Relaxed structures from a DFT study of SiI4 adsorbed on fluorinated α-Al2O3(0001), with 15.3 bridging F per nm²

They can include metastable forms and reference structures, such as a clean host or a free molecule. Learned potentials proposed many of the starting structures, and made any amorphous part.

A slab (Al42F42I4O42Si), relaxed in r2SCAN+rVV10 with the first 28 atoms held:
131
Lattice="12.5758 0 0 -6.2879 10.891 0 0 0 27" pbc="T T F"
F 10.91 0.639 5
F 1.387 1.123 5.001
F 3.873 1.349 5.001
F 6.419 2.195 5.001
F 9.472 2.679 5
F -0.618 2.905 5
F 1.928 3.751 5
F 4.981 4.235 5
F 7.466 4.461 5
F -2.563 5.307 5
F 0.489 5.791 5
F 2.975 6.017 5
F 5.521 6.863 5
F -4.002 7.347 5
F -1.516 7.573 5
F 1.03 8.419 5.001
F 4.082 8.903 5
F 6.568 9.129 5
F -3.462 9.975 5
F -0.409 10.459 5
F 2.077 10.684 5
Al 5.391 1.038 5.824
Al 0.899 2.593 5.824
Al 8.984 4.149 5.824
Al 4.492 5.705 5.824
Al 0.001 7.261 5.824
Al -4.49 8.817 5.824
Al 3.594 10.373 5.824
Al 2.696 0.519 6.153
Al 10.78 2.075 6.153
Al 6.289 3.631 6.153
Al 1.797 5.186 6.152
Al -2.694 6.742 6.153
Al 5.391 8.298 6.152
Al 0.899 9.854 6.153
O 4.28 0.076 7.067
O 6.778 0.556 7.066
O 9.604 0.924 7.066
O -0.212 1.632 7.066
O 2.287 2.112 7.066
O 5.113 2.48 7.066
O 7.873 3.188 7.066
O 10.371 3.668 7.066
O 0.622 4.036 7.066
O 3.381 4.744 7.066
O 5.88 5.224 7.066
O 8.707 5.592 7.066
O -1.11 6.3 7.066
O 1.389 6.78 7.066
O 4.215 7.147 7.066
O 6.975 7.855 7.066
O -3.103 8.335 7.066
O -0.276 8.704 7.067
O 2.483 9.412 7.066
O 4.982 9.891 7.066
O -4.767 10.259 7.066
Al 0.001 0 7.882
Al 8.085 1.556 7.881
Al 3.593 3.112 7.881
Al -0.897 4.668 7.881
Al 7.187 6.224 7.881
Al 2.696 7.78 7.881
Al -1.796 9.335 7.882
Al 5.39 1.037 8.426
Al 0.899 2.593 8.426
Al 8.984 4.149 8.426
Al 4.492 5.705 8.425
Al 0.001 7.262 8.426
Al -4.49 8.817 8.426
Al 3.594 10.373 8.426
O 8.361 0.112 9.242
O 11.188 0.482 9.242
O 1.113 0.961 9.243
O 3.87 1.668 9.243
O 6.696 2.038 9.241
O 9.196 2.517 9.24
O -0.621 3.225 9.241
O 2.207 3.594 9.241
O 4.705 4.074 9.242
O 7.463 4.781 9.241
O -2.286 5.151 9.242
O 0.214 5.63 9.241
O 2.973 6.337 9.242
O 5.799 6.705 9.242
O 8.299 7.184 9.243
O -1.519 7.892 9.243
O 1.308 8.262 9.243
O 3.807 8.74 9.242
O 6.566 9.448 9.242
O -3.184 9.818 9.243
O -0.684 10.296 9.243
Al 2.695 0.518 10.166
Al 10.78 2.075 10.162
Al 6.287 3.631 10.158
Al 1.799 5.188 10.158
Al -2.693 6.742 10.165
Al 5.391 8.297 10.159
Al 0.899 9.855 10.165
Al 0 0 10.479
Al 8.085 1.556 10.477
Al 3.593 3.111 10.476
Al -0.897 4.668 10.477
Al 7.188 6.223 10.476
Al 2.695 7.78 10.477
Al -1.796 9.335 10.478
F 7.057 0.402 11.312
F 9.6 1.244 11.308
F -0.485 1.47 11.308
F 2.564 1.958 11.313
F 5.108 2.8 11.311
F 7.596 3.029 11.303
F -1.927 3.512 11.308
F 0.622 4.355 11.303
F 3.108 4.58 11.312
F 6.159 5.069 11.312
F 8.701 5.909 11.313
F -1.382 6.135 11.312
F 1.668 6.624 11.311
F 4.21 7.466 11.313
F 6.7 7.691 11.311
F -2.824 8.18 11.312
F -0.281 9.022 11.312
F 2.211 9.248 11.313
F 5.258 9.732 11.306
F -4.774 10.577 11.313
F -2.282 10.804 11.312
I 8.812 3.38 14.535
I 4.347 10.732 14.547
I 0.209 3.188 14.562
Si 10.737 2.136 15.366
I 10.717 2.141 17.803

A slab (Al42F42I4O42Si), relaxed in r2SCAN+rVV10 with the first 28 atoms held:
131
Lattice="12.5758 0 0 -6.2879 10.891 0 0 0 27" pbc="T T F"
F 10.91 0.639 5
F 1.387 1.123 5.001
F 3.873 1.349 5.001
F 6.419 2.195 5.001
F 9.472 2.679 5
F -0.618 2.905 5
F 1.928 3.751 5
F 4.981 4.235 5
F 7.466 4.461 5
F -2.563 5.307 5
F 0.489 5.791 5
F 2.975 6.017 5
F 5.521 6.863 5
F -4.002 7.347 5
F -1.516 7.573 5
F 1.03 8.419 5.001
F 4.082 8.903 5
F 6.568 9.129 5
F -3.462 9.975 5
F -0.409 10.459 5
F 2.077 10.684 5
Al 5.391 1.038 5.824
Al 0.899 2.593 5.824
Al 8.984 4.149 5.824
Al 4.492 5.705 5.824
Al 0.001 7.261 5.824
Al -4.49 8.817 5.824
Al 3.594 10.373 5.824
Al 2.696 0.519 6.153
Al 10.78 2.075 6.153
Al 6.289 3.631 6.153
Al 1.797 5.186 6.153
Al -2.694 6.742 6.153
Al 5.391 8.298 6.152
Al 0.899 9.854 6.153
O 4.28 0.076 7.066
O 6.779 0.557 7.066
O 9.605 0.924 7.066
O -0.212 1.632 7.066
O 2.287 2.112 7.066
O 5.113 2.48 7.067
O 7.873 3.188 7.066
O 10.371 3.667 7.065
O 0.622 4.035 7.066
O 3.381 4.744 7.066
O 5.88 5.224 7.066
O 8.706 5.591 7.065
O -1.109 6.3 7.065
O 1.389 6.779 7.066
O 4.215 7.148 7.066
O 6.974 7.856 7.065
O -3.103 8.336 7.065
O -0.276 8.704 7.065
O 2.484 9.412 7.066
O 4.982 9.892 7.066
O -4.768 10.26 7.066
Al 0.001 0 7.881
Al 8.085 1.556 7.881
Al 3.594 3.112 7.882
Al -0.898 4.668 7.881
Al 7.187 6.225 7.881
Al 2.696 7.78 7.881
Al -1.795 9.335 7.882
Al 5.39 1.038 8.426
Al 0.899 2.594 8.427
Al 8.983 4.149 8.425
Al 4.492 5.705 8.426
Al 0.002 7.26 8.425
Al -4.491 8.818 8.425
Al 3.594 10.373 8.426
O 8.362 0.113 9.243
O 11.188 0.483 9.243
O 1.113 0.961 9.243
O 3.87 1.669 9.243
O 6.697 2.039 9.243
O 9.197 2.517 9.242
O -0.621 3.224 9.243
O 2.206 3.594 9.243
O 4.705 4.073 9.243
O 7.463 4.78 9.242
O -2.285 5.149 9.238
O 0.215 5.629 9.242
O 2.972 6.336 9.243
O 5.798 6.706 9.241
O 8.297 7.185 9.237
O -1.519 7.893 9.238
O 1.309 8.262 9.242
O 3.808 8.741 9.242
O 6.564 9.449 9.242
O -3.184 9.819 9.243
O -0.684 10.297 9.242
Al 2.696 0.518 10.165
Al 10.78 2.075 10.164
Al 6.289 3.632 10.164
Al 1.797 5.186 10.164
Al -2.694 6.742 10.156
Al 5.39 8.298 10.162
Al 0.9 9.854 10.162
Al 0 0.001 10.476
Al 8.085 1.556 10.476
Al 3.594 3.112 10.478
Al -0.898 4.668 10.477
Al 7.187 6.224 10.476
Al 2.696 7.78 10.476
Al -1.795 9.335 10.478
F 7.057 0.401 11.312
F 9.599 1.244 11.313
F -0.486 1.468 11.312
F 2.565 1.957 11.312
F 5.109 2.799 11.312
F 7.6 3.024 11.314
F -1.928 3.512 11.31
F 0.616 4.355 11.312
F 3.108 4.581 11.312
F 6.159 5.069 11.312
F 8.704 5.912 11.3
F -1.384 6.138 11.302
F 1.666 6.626 11.313
F 4.211 7.467 11.311
F 6.7 7.694 11.306
F -2.824 8.178 11.304
F -0.278 9.021 11.308
F 2.21 9.247 11.312
F 5.262 9.736 11.314
F -4.774 10.578 11.314
F -2.282 10.802 11.313
I -4.44 8.549 14.496
I 9.043 4.666 14.569
I -0.632 7.4 14.568
Si -2.882 6.882 15.356
I -2.919 6.921 17.793

A slab (Al42F42I4O42Si), relaxed in r2SCAN+rVV10 with the first 28 atoms held:
131
Lattice="12.5758 0 0 -6.2879 10.891 0 0 0 27" pbc="T T F"
F 10.91 0.639 5
F 1.387 1.123 5.001
F 3.873 1.349 5.001
F 6.419 2.195 5.001
F 9.472 2.679 5
F -0.618 2.905 5
F 1.928 3.751 5
F 4.981 4.235 5
F 7.466 4.461 5
F -2.563 5.307 5
F 0.489 5.791 5
F 2.975 6.017 5
F 5.521 6.863 5
F -4.002 7.347 5
F -1.516 7.573 5
F 1.03 8.419 5.001
F 4.082 8.903 5
F 6.568 9.129 5
F -3.462 9.975 5
F -0.409 10.459 5
F 2.077 10.684 5
Al 5.391 1.038 5.824
Al 0.899 2.593 5.824
Al 8.984 4.149 5.824
Al 4.492 5.705 5.824
Al 0.001 7.261 5.824
Al -4.49 8.817 5.824
Al 3.594 10.373 5.824
Al 2.696 0.519 6.153
Al 10.78 2.075 6.152
Al 6.289 3.631 6.153
Al 1.798 5.186 6.152
Al -2.694 6.742 6.153
Al 5.39 8.298 6.152
Al 0.899 9.854 6.153
O 4.28 0.077 7.066
O 6.778 0.556 7.066
O 9.605 0.924 7.066
O -0.212 1.632 7.066
O 2.287 2.112 7.066
O 5.114 2.48 7.066
O 7.873 3.188 7.066
O 10.372 3.668 7.066
O 0.622 4.036 7.066
O 3.382 4.744 7.066
O 5.88 5.224 7.066
O 8.707 5.592 7.066
O -1.11 6.3 7.066
O 1.389 6.779 7.066
O 4.215 7.147 7.066
O 6.975 7.856 7.066
O -3.103 8.335 7.066
O -0.277 8.703 7.066
O 2.484 9.411 7.066
O 4.982 9.891 7.066
O -4.768 10.259 7.066
Al 0.001 0 7.88
Al 8.086 1.556 7.882
Al 3.594 3.112 7.881
Al -0.897 4.668 7.881
Al 7.187 6.224 7.882
Al 2.696 7.779 7.882
Al -1.796 9.336 7.882
Al 5.391 1.038 8.426
Al 0.899 2.593 8.424
Al 8.983 4.15 8.426
Al 4.493 5.705 8.426
Al 0 7.261 8.426
Al -4.491 8.816 8.426
Al 3.594 10.372 8.426
O 8.362 0.114 9.241
O 11.19 0.482 9.24
O 1.112 0.961 9.241
O 3.87 1.67 9.24
O 6.697 2.039 9.242
O 9.197 2.518 9.241
O -0.62 3.225 9.241
O 2.206 3.594 9.241
O 4.706 4.073 9.243
O 7.463 4.78 9.243
O -2.285 5.15 9.243
O 0.214 5.628 9.24
O 2.973 6.336 9.241
O 5.799 6.706 9.243
O 8.299 7.184 9.243
O -1.52 7.892 9.243
O 1.308 8.261 9.241
O 3.808 8.74 9.242
O 6.565 9.448 9.242
O -3.184 9.817 9.241
O -0.684 10.296 9.241
Al 2.695 0.52 10.158
Al 10.782 2.076 10.158
Al 6.289 3.63 10.165
Al 1.798 5.185 10.158
Al -2.694 6.743 10.165
Al 5.391 8.298 10.165
Al 0.899 9.854 10.162
Al 0.001 -0.001 10.476
Al 8.085 1.556 10.478
Al 3.595 3.112 10.477
Al -0.897 4.669 10.477
Al 7.187 6.223 10.478
Al 2.696 7.781 10.478
Al -1.795 9.335 10.478
F 7.052 0.401 11.307
F 9.605 1.242 11.303
F -0.485 1.468 11.311
F 2.565 1.957 11.311
F 5.109 2.797 11.312
F 7.601 3.024 11.313
F -1.925 3.512 11.311
F 0.618 4.354 11.311
F 3.107 4.58 11.311
F 6.158 5.068 11.312
F 8.702 5.91 11.312
F -1.382 6.137 11.312
F 1.664 6.621 11.304
F 4.209 7.465 11.313
F 6.701 7.693 11.312
F -2.825 8.182 11.312
F -0.279 9.019 11.308
F 2.212 9.252 11.308
F 5.26 9.737 11.312
F -4.772 10.579 11.311
F -2.283 10.809 11.303
I 8.948 0.452 14.599
I 1.303 7.603 14.612
I -1.258 10.641 14.613
Si 0.905 9.866 15.425
I 0.923 9.879 17.862
